Relaxed structures: AlAs0.5625Sb0.4375/GaAs0.9375Sb0.0625 on GaAs0.9375Sb0.0625(001)

Each layer is strained to the substrate's lattice, and an alloy is one quasirandom cell.

Bulk AlAs0.5625Sb0.4375, strained in its (001) plane (16 Al, 9 As and 7 Sb atoms), relaxed in r2SCAN+rVV10:
32
Lattice="8.0327 0 0 0 8.0327 0 0 0 12.1352" pbc="T T T"
Al 0.115 0.114 0.753
Al 0.024 3.912 0.85
Al 3.887 8.032 0.876
Al 4.006 4.008 0.968
As 1.958 0.037 2.345
Sb 6.057 0.025 2.321
As 1.974 3.983 2.336
As 6.068 3.97 2.336
Al 1.907 6.022 3.693
Al 1.996 2.016 3.799
Al 6.149 5.921 3.816
Al 6.027 2.091 3.92
As 0.044 2.022 5.28
As 3.963 2.026 5.27
As 0.062 6.009 5.284
Sb 3.982 6.014 5.284
Al 0.092 0.005 6.689
Al 0.107 4.012 6.708
Al 3.912 0.122 6.798
Al 3.898 3.902 6.818
As 1.965 0.04 8.28
Sb 6.054 0.046 8.286
As 1.963 3.978 8.283
Sb 6.054 3.976 8.286
Al 1.998 6.012 9.647
Al 1.908 2.024 9.767
Al 6.016 6.028 9.865
Al 6.153 2.01 9.99
As 0.083 2.039 11.409
Sb 3.967 2.03 11.402
Sb 0.06 6.006 11.402
Sb 3.941 5.996 11.406

A superlattice of the two layers (24 Al, 38 As, 24 Ga and 10 Sb atoms), relaxed in r2SCAN:
96
Lattice="8.0327 0 0 0 8.0327 0 0 0 35.2356" pbc="T T T"
Al 0.082 0.009 0.764
Al 3.926 8.03 0.777
Al 4.023 4.016 0.869
Al 8.028 4.005 0.858
As 1.995 0.017 2.274
Sb 6.03 0.008 2.323
As 2 4.003 2.274
As 6.037 3.993 2.322
Al 2.001 2.015 3.732
Al 1.943 6.024 3.666
Al 6.125 5.918 3.826
Al 6.023 2.098 3.89
As 0.054 2.023 5.238
As 3.954 2.028 5.241
As 0.075 6.009 5.249
Sb 3.976 6.015 5.307
Al 0.094 0.006 6.665
Al 0.108 4.01 6.684
Al 3.91 0.136 6.795
Al 3.894 3.89 6.815
As 1.96 0.042 8.272
Sb 6.06 0.05 8.28
As 1.956 3.973 8.276
Sb 6.057 3.973 8.284
Al 1.995 6.011 9.642
Al 1.91 2.022 9.767
Al 6.012 6.03 9.869
Al 6.162 2.009 9.999
As 0.094 2.038 11.419
Sb 3.966 2.025 11.412
Sb 0.062 6.009 11.411
Sb 3.931 5.997 11.417
Al 0.125 0.118 12.908
Al 0.035 3.911 12.998
Al 3.87 8.031 13.035
Al 3.994 4.005 13.12
As 1.951 0.044 14.533
Sb 6.057 0.03 14.46
As 1.97 3.976 14.519
As 6.07 3.96 14.466
Al 6.164 5.913 15.934
Al 1.885 6.019 15.884
Al 1.999 2.019 16.017
Al 6.024 2.093 16.068
Sb 4.012 6.008 17.401
As 0.009 2.028 17.468
As 4 2.032 17.466
As 0.021 6.002 17.467
Ga 8.03 0.004 18.88
Ga 4.022 0.07 18.931
Ga 0.019 4.011 18.921
Ga 3.997 3.953 18.973
As 2 0.011 20.329
As 6.035 0.013 20.332
As 6.034 4.005 20.342
As 1.998 4.006 20.376
Ga 6.023 6.027 21.749
Ga 2.001 1.999 21.775
Ga 6.034 2.008 21.766
Ga 2.01 6.035 21.762
As -0.001 2.005 23.173
As 4.02 2.004 23.185
As 4.02 6.029 23.185
As 8.03 6.029 23.18
Ga 4.018 0 24.615
Ga 8.031 0.017 24.587
Ga 0 4.001 24.583
Ga 4.017 4.016 24.609
As 1.991 0.018 26.018
As 6.043 0.018 26.017
As 1.992 3.999 26.017
As 6.042 3.999 26.017
Ga 1.922 6.025 27.396
Ga 6.113 6.027 27.392
Ga 2.005 2.008 27.479
Ga 6.028 2.006 27.477
As 4.019 2.004 28.911
As 8.031 2.005 28.907
Sb 4.02 6.029 28.902
As 8.031 6.027 28.901
Ga 0.002 0.003 30.343
Ga 8.025 4.013 30.328
Ga 4.015 0.084 30.423
Ga 4.025 3.932 30.403
As 1.991 0.015 31.808
As 6.041 0.017 31.805
As 1.993 4 31.76
As 6.04 3.999 31.798
Ga 1.994 2.035 33.209
Ga 6.039 2.009 33.237
Ga 2.007 5.997 33.189
Ga 6.025 6.023 33.21
As 0.013 2.032 34.644
As 4.004 2.03 34.638
As 0.011 6 34.635
As 4.004 6 34.633
